Relaxed surfaces of BAl3 (R-3m)

Miller indices refer to the conventional cell with roughly a = 2.9 Å, c = 44.2 Å. A slab's termination, or an adsorbate's site, needn't be the most stable one. Unless it was free, the lattice is the bulk crystal's, which may come from another functional.

A (0001) slab (6 Al and 2 B atoms), relaxed in r2SCAN with the first 4 atoms held:
8
Lattice="2.9278 0 0 -1.4639 2.5355 0 0 0 26.1964" pbc="T T F"
Al 0 1.69 11.459
Al 0 0 13.679
B 1.464 0.845 15.304
B 0 1.69 15.391
Al 0 0 6.941
Al 1.464 0.845 9.232
Al 0 0 17.005
Al 1.464 0.845 19.278

A (0001) slab (6 Al and 2 B atoms), relaxed in r2SCAN with the first 2 atoms held:
8
Lattice="2.9278 0 0 -1.4639 2.5355 0 0 0 26.2233" pbc="T T F"
Al 1.464 0.845 12.517
Al 0 1.69 14.764
Al 0 0 6.89
B 1.464 0.845 8.616
B 0 1.69 8.645
Al 0 0 10.278
Al 0 0 17.012
Al 1.464 0.845 19.292

A (01-18) slab (30 Al and 10 B atoms), relaxed in r2SCAN:
40
Lattice="2.9278 0 0 0 16.0203 0 0 0 24.005" pbc="T T F"
Al 0 1.392 6.829
Al 1.464 3.847 7.125
B 1.464 15.823 7.07
Al 0 6.221 7.4
Al 1.464 8.611 7.636
Al 1.464 13.497 7.723
B 0 15.282 7.658
Al 0 11.023 7.766
Al 1.464 0.405 9.241
B 0 14.567 9.265
Al 0 2.774 9.37
Al 1.464 5.169 9.627
Al 0 7.557 9.891
B 1.464 14.127 9.999
Al 1.464 9.953 10.071
Al 0 12.316 10.189
Al 0 15.385 11.494
B 1.464 13.528 11.61
Al 1.464 1.731 11.678
Al 0 4.131 11.869
Al 1.464 6.539 12.136
Al 0 8.939 12.327
B 0 13.162 12.395
Al 1.464 11.305 12.511
Al 1.464 14.374 13.816
Al 0 0.717 13.934
B 0 12.563 14.006
Al 1.464 3.112 14.114
Al 0 5.501 14.378
Al 1.464 7.895 14.635
B 1.464 12.123 14.74
Al 0 10.264 14.764
Al 1.464 15.666 16.239
B 1.464 11.408 16.347
Al 0 13.193 16.282
Al 0 2.059 16.369
Al 1.464 4.449 16.605
Al 0 6.823 16.88
B 0 10.866 16.935
Al 1.464 9.278 17.176

A (0 1 -1 11) slab (30 Al and 10 B atoms), relaxed in r2SCAN:
40
Lattice="2.9278 0 0 1.4639 17.2443 0 0 0 24.0951" pbc="T T F"
Al 2.928 7.1 7.163
B 2.928 14.196 7.497
Al 1.464 15.794 7.466
Al 1.464 9.433 7.587
Al 2.928 11.818 7.847
B 1.464 13.583 8.009
Al 1.464 0.89 8.122
Al 2.928 3.188 8.693
Al 1.464 5.572 9.069
B 1.464 12.665 9.505
Al 2.928 7.99 9.703
Al 2.928 14.502 9.734
Al 1.464 10.322 10.139
B 2.928 12.144 10.18
Al 1.464 16.788 10.218
Al 1.464 1.905 10.761
Al 2.928 4.313 11.254
Al 1.464 6.653 11.719
B 2.928 11.333 11.687
Al 1.464 13.201 11.818
Al 2.928 8.985 12.277
B 1.464 10.853 12.408
Al 2.928 15.533 12.376
Al 2.928 0.629 12.841
Al 1.464 3.036 13.334
Al 2.928 5.397 13.877
B 1.464 10.042 13.915
Al 2.928 11.863 13.956
Al 1.464 7.684 14.361
Al 1.464 14.196 14.392
B 2.928 9.521 14.59
Al 2.928 16.614 15.026
Al 2.928 1.753 15.402
Al 1.464 4.052 15.973
B 2.928 8.603 16.086
Al 1.464 10.368 16.248
Al 2.928 12.753 16.508
Al 2.928 6.391 16.629
B 1.464 7.989 16.598
Al 1.464 15.086 16.932
